Relaxed structures from a DFT study of Ru on W's site at the 1/2⟨111⟩ screw dislocation in W (Im-3m)

They can include metastable forms and reference structures, such as a clean host or a free molecule. Learned potentials proposed many of the starting structures, and made any amorphous part.

The defect in the dipole's cell (RuW692), relaxed in PBEsol with the first 510 atoms held:
693
Lattice="27.0911 -24.573 1.3645 27.0911 24.573 -1.3645 0 0 8.1959" pbc="T T T"
W 27.739 21.22 -1.048
W 14.846 12.286 -0.56
W 38.057 12.286 -0.622
W 18.725 10.058 -0.394
W 18.725 14.513 -0.394
W 34.188 14.516 -0.444
W 18.73 5.598 -0.292
W 22.596 7.825 -0.271
W 30.321 7.82 -0.297
W 26.46 10.053 -0.285
W 22.595 12.285 -0.315
W 30.324 12.285 -0.341
W 26.46 14.517 -0.285
W 22.596 16.746 -0.27
W 30.321 16.75 -0.297
W 26.457 5.587 -0.202
W 26.457 18.983 -0.201
W 30.312 21.222 -0.164
W 18.73 1.13 -0.056
W 9.648 3.382 -0.082
W 22.593 3.359 -0.137
W 26.447 1.117 -0.048
W 26.448 23.455 -0.047
W 9.663 7.834 0.073
W 18.719 -3.354 0.215
W 14.889 -1.138 0.218
W 13.558 5.616 0.33
W 13.552 10.061 0.293
W 4.501 -1.111 0.377
W 50.966 -1.122 0.412
W 36.767 14.515 0.355
W 14.84 -5.6 0.491
W 8.349 1.134 0.536
W 17.436 7.83 0.506
W 17.432 12.285 0.46
W 32.9 12.285 0.502
W 32.897 16.749 0.546
W 38.052 -10.062 0.614
W 4.494 3.365 0.618
W 21.306 10.056 0.584
W 29.036 10.053 0.603
W 25.172 12.285 0.616
W 21.306 14.514 0.584
W 29.035 14.518 0.603
W 13.577 1.143 0.677
W 17.444 3.369 0.681
W 21.307 5.595 0.679
W 29.031 5.586 0.688
W 25.172 7.822 0.658
W 25.172 16.748 0.659
W 21.307 18.976 0.68
W 29.031 18.985 0.689
W 10.966 -7.831 0.756
W 10.956 -3.378 0.835
W 25.167 3.355 0.781
W 25.166 21.217 0.783
W 21.302 1.125 0.865
W 8.365 5.604 0.854
W 7.092 -5.594 1.009
W 29.011 -3.359 1.044
W 17.446 -1.116 1.026
W 25.157 -1.118 0.955
W 25.147 -18.984 1.107
W 25.147 -5.588 1.108
W 21.292 -3.351 1.072
W 12.257 3.415 1.137
W 12.257 7.837 1.137
W 32.874 -18.973 1.198
W 21.283 -16.751 1.203
W 29.008 -16.746 1.177
W 25.144 -14.517 1.191
W 21.28 -12.286 1.248
W 29.009 -12.286 1.222
W 25.144 -10.054 1.192
W 21.283 -7.821 1.204
W 29.009 -7.825 1.177
W 49.684 -3.36 1.23
W 7.067 -1.116 1.246
W 32.879 -14.514 1.3
W 32.879 -10.059 1.301
W 17.422 -5.593 1.263
W 16.141 10.059 1.327
W 35.477 12.286 1.317
W 16.141 14.512 1.328
W 17.416 -10.056 1.35
W 13.556 -3.378 1.437
W 3.211 1.126 1.408
W 16.149 5.603 1.419
W 35.476 16.746 1.351
W 13.547 -12.287 1.528
W 36.758 -12.287 1.467
W 13.547 -7.831 1.515
W 20.017 7.828 1.501
W 23.884 10.054 1.53
W 31.611 10.053 1.461
W 20.015 12.285 1.454
W 27.748 12.285 1.518
W 23.884 14.516 1.531
W 31.611 14.518 1.461
W 20.017 16.743 1.502
W 10.935 1.141 1.594
W 7.069 3.37 1.591
W 23.882 5.591 1.617
W 27.747 7.82 1.56
W 27.747 16.75 1.561
W 23.882 18.98 1.618
W 31.605 18.983 1.552
W 40.643 -10.062 1.658
W 16.163 1.133 1.737
W 20.019 3.365 1.655
W 27.739 3.351 1.683
W 27.739 21.22 1.684
W 9.673 -5.6 1.781
W 23.876 1.121 1.778
W 27.728 -23.452 1.859
W 20.012 -1.111 1.896
W 27.729 -1.121 1.861
W 10.956 5.617 1.943
W 23.865 -21.221 1.955
W 27.721 -18.98 2.021
W 27.722 -5.591 2.021
W 23.865 -3.352 1.955
W 23.857 -16.751 2.078
W 31.587 -16.744 2.137
W 27.72 -14.516 2.108
W 23.856 -12.286 2.12
W 27.72 -10.055 2.108
W 23.857 -7.821 2.079
W 31.587 -7.828 2.138
W 19.999 -5.588 2.088
W 5.793 -3.355 2.058
W 16.145 -3.365 2.138
W 9.624 -1.138 2.056
W 38.057 12.286 2.11
W 19.993 -14.518 2.177
W 31.589 -12.286 2.185
W 19.993 -10.054 2.177
W 1.929 -1.114 2.218
W 14.85 7.834 2.201
W 14.846 12.286 2.172
W 35.463 -14.513 2.311
W 16.127 -12.286 2.321
W 35.463 -10.06 2.311
W 16.128 -7.826 2.288
W 5.783 1.13 2.329
W 52.247 1.117 2.321
W 18.725 10.058 2.338
W 18.725 14.513 2.338
W 34.188 14.516 2.288
W 14.865 3.382 2.354
W 18.73 5.598 2.44
W 30.321 7.82 2.435
W 26.46 10.053 2.447
W 22.595 12.285 2.417
W 30.324 12.285 2.391
W 26.46 14.517 2.447
W 30.321 16.75 2.435
W 39.348 -12.287 2.501
W 12.256 -10.059 2.502
W 12.257 -5.603 2.502
W 12.258 -1.144 2.499
W 26.457 5.587 2.53
W 22.596 7.825 2.461
W 22.596 16.746 2.462
W 26.457 18.983 2.531
W 9.648 3.382 2.65
W 22.593 3.359 2.595
W 30.312 21.222 2.568
W 18.73 1.13 2.676
W 26.447 1.117 2.684
W 26.448 23.455 2.685
W 22.584 -1.114 2.787
W 9.663 7.834 2.805
W 26.437 -21.217 2.856
W 8.368 -3.366 2.867
W 18.719 -3.354 2.947
W 26.438 -3.355 2.857
W 22.573 -18.986 2.95
W 30.297 -18.976 2.959
W 26.432 -16.749 2.979
W 22.568 -14.518 3.035
W 26.432 -12.285 3.023
W 22.568 -10.053 3.035
W 26.432 -7.823 2.98
W 22.573 -5.587 2.95
W 30.297 -5.596 2.959
W 14.889 -1.138 2.95
W 13.552 10.061 3.025
W 34.168 -16.743 3.132
W 30.298 -14.515 3.054
W 18.704 -12.286 3.137
W 30.298 -10.057 3.055
W 18.707 -7.823 3.093
W 4.501 -1.111 3.109
W 50.966 -1.122 3.144
W 13.558 5.616 3.062
W 36.767 14.515 3.087
W 34.172 -12.286 3.178
W 14.84 -5.6 3.223
W 17.436 7.83 3.238
W 17.432 12.285 3.192
W 32.9 12.285 3.234
W 38.052 -14.512 3.345
W 14.837 -10.058 3.283
W 38.052 -10.062 3.346
W 8.349 1.134 3.268
W 21.306 10.056 3.316
W 29.036 10.053 3.335
W 25.172 12.285 3.348
W 21.306 14.514 3.316
W 29.035 14.518 3.335
W 32.897 16.749 3.278
W 13.577 1.143 3.409
W 4.494 3.365 3.35
W 17.444 3.369 3.413
W 21.307 5.595 3.411
W 29.031 5.586 3.42
W 25.172 7.822 3.39
W 25.172 16.748 3.391
W 21.307 18.976 3.412
W 29.031 18.985 3.421
W 10.966 -7.831 3.488
W 25.167 3.355 3.513
W 25.166 21.217 3.515
W 10.956 -3.378 3.567
W 21.302 1.125 3.597
W 8.365 5.604 3.586
W 7.092 -5.594 3.741
W 25.157 -1.118 3.687
W 29.011 -21.213 3.774
W 25.147 -18.984 3.839
W 25.147 -5.588 3.84
W 21.292 -3.351 3.804
W 29.011 -3.359 3.776
W 17.446 -1.116 3.758
W 32.874 -18.973 3.93
W 21.283 -16.751 3.935
W 29.008 -16.746 3.909
W 25.144 -14.517 3.923
W 25.144 -10.054 3.924
W 21.283 -7.821 3.936
W 29.009 -7.825 3.909
W 12.257 3.415 3.869
W 12.257 7.837 3.869
W 32.879 -14.514 4.032
W 21.28 -12.286 3.98
W 29.009 -12.286 3.954
W 32.879 -10.059 4.033
W 17.422 -5.593 3.995
W 49.684 -3.36 3.962
W 7.067 -1.116 3.978
W 35.477 12.286 4.049
W 17.416 -10.056 4.082
W 3.211 1.126 4.14
W 16.141 10.059 4.059
W 16.141 14.512 4.06
W 35.476 16.746 4.083
W 36.758 -12.287 4.199
W 13.547 -7.831 4.247
W 13.556 -3.378 4.169
W 16.149 5.603 4.151
W 20.017 7.828 4.233
W 31.611 10.053 4.193
W 20.015 12.285 4.186
W 31.611 14.518 4.193
W 20.017 16.743 4.234
W 13.547 -12.287 4.26
W 10.935 1.141 4.326
W 7.069 3.37 4.323
W 23.882 5.591 4.349
W 27.747 7.82 4.292
W 23.884 10.054 4.262
W 27.748 12.285 4.25
W 23.884 14.516 4.263
W 27.747 16.75 4.293
W 31.605 18.983 4.283
W 40.643 -10.062 4.39
W 20.019 3.365 4.387
W 27.739 3.351 4.415
W 23.882 18.98 4.35
W 27.739 21.22 4.416
W 9.673 -5.6 4.513
W 16.163 1.133 4.469
W 23.876 1.121 4.51
W 27.728 -23.452 4.591
W 20.012 -1.111 4.628
W 27.729 -1.121 4.593
W 23.865 -21.221 4.687
W 23.865 -3.352 4.687
W 10.956 5.617 4.675
W 27.721 -18.98 4.753
W 23.857 -16.751 4.81
W 27.72 -14.516 4.84
W 27.72 -10.055 4.84
W 23.857 -7.821 4.811
W 19.999 -5.588 4.82
W 27.722 -5.591 4.753
W 5.793 -3.355 4.79
W 9.624 -1.138 4.788
W 38.057 12.286 4.842
W 31.587 -16.744 4.869
W 19.993 -14.518 4.909
W 23.856 -12.286 4.852
W 31.589 -12.286 4.917
W 19.993 -10.054 4.909
W 31.587 -7.828 4.87
W 16.145 -3.365 4.87
W 14.85 7.834 4.933
W 14.846 12.286 4.904
W 35.463 -14.513 5.043
W 35.463 -10.06 5.043
W 16.128 -7.827 5.02
W 1.929 -1.114 4.95
W 34.188 14.516 5.02
W 16.127 -12.286 5.053
W 5.783 1.13 5.061
W 52.247 1.117 5.053
W 14.865 3.382 5.086
W 18.725 10.058 5.07
W 22.595 12.285 5.149
W 30.324 12.285 5.123
W 18.725 14.513 5.07
W 39.348 -12.287 5.233
W 12.256 -10.059 5.234
W 12.257 -5.603 5.234
W 12.258 -1.144 5.231
W 18.73 5.598 5.172
W 22.596 7.825 5.193
W 30.321 7.82 5.167
W 26.46 10.053 5.179
W 26.46 14.517 5.179
W 22.596 16.746 5.194
W 30.321 16.75 5.167
W 22.593 3.359 5.327
W 26.457 5.587 5.262
W 26.457 18.983 5.263
W 30.312 21.222 5.3
W 18.73 1.13 5.408
W 26.447 1.117 5.416
W 9.648 3.382 5.382
W 26.448 23.455 5.417
W 22.584 -1.114 5.519
W 9.663 7.834 5.537
W 26.437 -21.217 5.588
W 8.368 -3.366 5.599
W 26.438 -3.355 5.589
W 22.573 -18.986 5.682
W 30.297 -18.976 5.691
W 26.432 -16.749 5.711
W 26.432 -7.823 5.712
W 22.573 -5.587 5.682
W 30.297 -5.596 5.691
W 18.719 -3.354 5.679
W 14.889 -1.138 5.682
W 22.568 -14.518 5.767
W 30.298 -14.515 5.786
W 26.432 -12.285 5.755
W 22.568 -10.053 5.767
W 30.298 -10.057 5.786
W 18.707 -7.823 5.825
W 4.501 -1.111 5.841
W 13.558 5.616 5.794
W 13.552 10.061 5.757
W 36.767 14.515 5.819
W 34.168 -16.743 5.864
W 18.704 -12.286 5.869
W 34.172 -12.286 5.91
W 50.966 -1.122 5.876
W 17.432 12.285 5.924
W 14.837 -10.058 6.015
W 14.84 -5.6 5.955
W 8.349 1.134 6
W 17.436 7.83 5.97
W 21.306 10.056 6.048
W 32.9 12.285 5.966
W 21.306 14.514 6.048
W 32.897 16.749 6.01
W 38.052 -14.512 6.077
W 38.052 -10.062 6.078
W 13.577 1.143 6.141
W 4.494 3.365 6.082
W 17.444 3.369 6.145
W 21.307 5.595 6.143
W 25.172 7.822 6.122
W 29.036 10.053 6.067
W 25.172 12.285 6.08
W 29.035 14.518 6.067
W 25.172 16.748 6.123
W 21.307 18.976 6.144
W 10.966 -7.831 6.22
W 25.167 3.355 6.245
W 29.031 5.586 6.152
W 29.031 18.985 6.153
W 25.166 21.217 6.247
W 10.956 -3.378 6.299
W 21.302 1.125 6.329
W 8.365 5.604 6.318
W 25.157 -1.118 6.419
W 29.011 -21.213 6.506
W 7.092 -5.594 6.473
W 21.292 -3.351 6.536
W 29.011 -3.359 6.508
W 17.446 -1.116 6.49
W 25.147 -18.984 6.571
W 29.008 -16.746 6.641
W 29.009 -7.825 6.641
W 25.147 -5.588 6.572
W 12.257 3.415 6.601
W 12.257 7.837 6.601
W 32.874 -18.973 6.662
W 21.283 -16.751 6.667
W 25.144 -14.517 6.655
W 21.28 -12.286 6.712
W 29.009 -12.286 6.686
W 25.144 -10.054 6.655
W 21.283 -7.821 6.668
W 17.422 -5.593 6.727
W 49.684 -3.36 6.693
W 7.067 -1.116 6.71
W 32.879 -14.514 6.764
W 17.416 -10.056 6.814
W 32.879 -10.059 6.765
W 16.141 10.059 6.791
W 35.477 12.286 6.781
W 16.141 14.512 6.792
W 35.476 16.746 6.815
W 36.758 -12.287 6.931
W 13.556 -3.378 6.901
W 3.211 1.126 6.872
W 16.149 5.603 6.883
W 31.611 10.053 6.925
W 20.015 12.285 6.918
W 31.611 14.518 6.926
W 13.547 -12.287 6.992
W 13.547 -7.831 6.979
W 20.017 7.828 6.965
W 27.747 7.82 7.024
W 23.884 10.054 6.994
W 27.748 12.285 6.982
W 23.884 14.516 6.995
W 20.017 16.743 6.966
W 27.747 16.75 7.025
W 31.605 18.983 7.016
W 40.643 -10.062 7.122
W 10.935 1.141 7.058
W 7.069 3.37 7.055
W 20.019 3.365 7.119
W 27.739 3.351 7.147
W 23.882 5.591 7.081
W 23.882 18.98 7.082
W 9.673 -5.6 7.245
W 16.163 1.133 7.201
W 23.876 1.121 7.242
W 27.728 -23.452 7.323
W 27.729 -1.121 7.325
W 23.865 -21.221 7.419
W 23.865 -3.352 7.419
W 20.012 -1.111 7.36
W 10.956 5.617 7.407
W 27.721 -18.98 7.485
W 23.857 -16.751 7.542
W 23.857 -7.821 7.543
W 27.722 -5.591 7.485
W 5.793 -3.355 7.522
W 9.624 -1.138 7.52
W 31.587 -16.744 7.601
W 19.993 -14.518 7.641
W 27.72 -14.516 7.572
W 23.856 -12.286 7.584
W 31.589 -12.286 7.649
W 19.993 -10.054 7.641
W 27.72 -10.055 7.572
W 31.587 -7.828 7.602
W 19.999 -5.588 7.552
W 16.145 -3.365 7.602
W 1.929 -1.114 7.682
W 14.85 7.834 7.665
W 35.463 -14.513 7.775
W 16.127 -12.286 7.785
W 35.463 -10.06 7.775
W 16.128 -7.827 7.752
W 5.783 1.13 7.793
W 52.247 1.117 7.785
W 14.865 3.382 7.819
W 39.348 -12.287 7.966
W 12.256 -10.059 7.966
W 12.257 -5.603 7.966
W 12.258 -1.144 7.963
W 26.437 -21.217 8.32
W 8.368 -3.366 8.331
W 26.438 -3.355 8.321
W 22.584 -1.114 8.251
W 22.573 -18.986 8.414
W 30.297 -18.976 8.423
W 26.432 -16.749 8.443
W 26.432 -7.823 8.444
W 22.573 -5.587 8.414
W 30.297 -5.596 8.423
W 22.568 -14.518 8.499
W 30.298 -14.515 8.518
W 26.432 -12.285 8.487
W 22.568 -10.053 8.499
W 30.298 -10.057 8.519
W 34.168 -16.743 8.596
W 18.704 -12.286 8.601
W 34.172 -12.286 8.642
W 18.707 -7.823 8.557
W 14.837 -10.058 8.748
W 38.052 -14.512 8.809
W 29.011 -21.213 9.238
W 34.189 10.055 -0.442
W 30.312 3.35 -0.162
W 44.512 5.59 -0.109
W 40.656 3.349 0.052
W 34.164 -3.367 0.234
W 38.047 -1.095 0.244
W 40.637 7.822 0.15
W 47.109 -3.366 0.287
W 43.253 -1.127 0.36
W 36.768 5.585 0.43
W 36.768 10.055 0.358
W 47.105 1.11 0.525
W 32.898 7.821 0.549
W 38.048 -5.607 0.58
W 36.717 1.137 0.736
W 32.884 3.352 0.701
W 47.09 5.589 0.719
W 41.94 -7.832 0.834
W 43.24 3.358 0.752
W 29.02 1.113 0.855
W 43.218 7.824 0.92
W 41.948 -3.366 0.985
W 32.876 -1.131 0.97
W 45.82 -5.6 1.072
W 39.347 5.583 1.141
W 39.348 10.055 1.138
W 32.876 -5.598 1.202
Ru 39.333 1.16 1.172
W 17.414 -14.519 1.35
W 36.748 -3.366 1.292
W 45.82 -1.132 1.302
W 36.756 -7.831 1.439
W 49.675 1.113 1.419
W 35.477 7.825 1.356
W 41.973 1.134 1.524
W 35.454 3.359 1.521
W 45.811 3.352 1.572
W 31.605 5.587 1.556
W 40.647 -5.608 1.694
W 31.59 1.11 1.748
W 41.925 5.583 1.847
W 44.526 -7.83 1.87
W 35.444 -1.126 1.914
W 41.927 10.055 1.918
W 31.586 -3.365 1.987
W 44.531 -3.367 2.041
W 40.651 -1.091 2.043
W 38.059 7.823 2.127
W 35.458 -5.6 2.224
W 48.394 -1.128 2.228
W 38.035 3.354 2.231
W 34.19 10.053 2.29
W 44.535 1.114 2.377
W 48.383 3.35 2.435
W 34.182 5.59 2.384
W 39.348 -7.835 2.502
W 39.355 -3.398 2.504
W 34.15 1.115 2.628
W 30.311 3.351 2.571
W 44.511 5.59 2.622
W 43.236 -5.599 2.782
W 30.302 -1.127 2.777
W 40.64 3.35 2.787
W 40.636 7.823 2.881
W 34.163 -3.368 2.964
W 47.109 -3.366 3.018
W 38.029 -1.14 2.989
W 18.706 -16.751 3.09
W 34.169 -7.829 3.135
W 43.245 -1.129 3.083
W 36.768 10.055 3.09
W 36.76 5.6 3.161
W 38.048 -5.609 3.31
W 47.103 1.11 3.255
W 32.898 7.822 3.282
W 32.882 3.352 3.435
W 36.688 1.129 3.464
W 43.237 3.36 3.484
W 47.09 5.589 3.451
W 41.94 -7.833 3.565
W 29.02 1.113 3.587
W 41.952 -3.374 3.714
W 32.874 -1.131 3.702
W 43.217 7.821 3.65
W 45.82 -5.6 3.803
W 32.876 -5.598 3.934
W 39.319 1.14 3.895
W 39.344 5.587 3.869
W 39.348 10.056 3.869
W 36.739 -3.379 4.024
W 45.823 -1.133 4.034
W 17.415 -14.517 4.082
W 35.479 7.821 4.088
W 36.755 -7.832 4.171
W 49.675 1.113 4.151
W 41.974 1.132 4.272
W 35.453 3.363 4.252
W 45.81 3.353 4.303
W 31.605 5.588 4.288
W 40.649 -5.613 4.429
W 31.591 1.11 4.482
W 44.525 -7.83 4.602
W 41.927 5.588 4.579
W 31.585 -3.366 4.719
W 35.438 -1.138 4.653
W 41.927 10.054 4.65
W 44.532 -3.368 4.773
W 40.673 -1.132 4.771
W 38.059 7.825 4.863
W 35.458 -5.601 4.957
W 48.392 -1.127 4.96
W 38.044 3.37 4.955
W 34.189 10.054 5.022
W 44.541 1.111 5.103
W 34.181 5.592 5.118
W 39.348 -7.835 5.234
W 39.348 -3.407 5.234
W 48.383 3.351 5.166
W 30.312 3.35 5.303
W 34.157 1.111 5.363
W 44.513 5.592 5.353
W 43.237 -5.602 5.514
W 30.303 -1.127 5.51
W 40.651 3.368 5.525
W 40.637 7.824 5.611
W 34.163 -3.368 5.698
W 38.027 -1.139 5.71
W 18.705 -16.75 5.822
W 47.11 -3.367 5.751
W 43.26 -1.139 5.816
W 36.769 10.054 5.821
W 34.17 -7.829 5.867
W 36.767 5.588 5.894
W 38.047 -5.613 6.042
W 47.105 1.11 5.987
W 32.899 7.822 6.013
W 36.723 1.133 6.189
W 32.885 3.352 6.166
W 43.242 3.363 6.216
W 47.09 5.589 6.183
W 41.94 -7.833 6.298
W 29.02 1.113 6.319
W 41.956 -3.378 6.448
W 32.873 -1.132 6.435
W 43.217 7.821 6.383
W 45.82 -5.6 6.536
W 39.361 1.139 6.635
W 39.351 5.587 6.609
W 39.348 10.056 6.603
W 32.876 -5.598 6.666
W 17.415 -14.518 6.813
W 36.743 -3.374 6.759
W 45.822 -1.132 6.767
W 35.479 7.822 6.821
W 36.755 -7.832 6.904
W 49.675 1.113 6.883
W 42.012 1.126 6.993
W 35.458 3.361 6.984
W 45.814 3.353 7.035
W 31.605 5.587 7.02
W 40.647 -5.609 7.16
W 31.592 1.11 7.214
W 44.526 -7.83 7.334
W 41.935 5.599 7.312
W 35.451 -1.129 7.385
W 41.927 10.055 7.382
W 31.587 -3.365 7.451
W 44.533 -3.369 7.508
W 40.672 -1.135 7.493
W 38.059 7.823 7.592
W 35.459 -5.598 7.689
W 48.393 -1.128 7.692
W 38.051 3.354 7.693
W 44.546 1.115 7.839
W 34.184 5.59 7.849
W 48.384 3.35 7.899
W 39.347 -7.835 7.967
W 39.34 -3.397 7.965
W 34.16 1.114 8.09
W 43.237 -5.601 8.247
W 30.302 -1.127 8.241
W 18.706 -16.75 8.554
W 34.169 -7.829 8.599
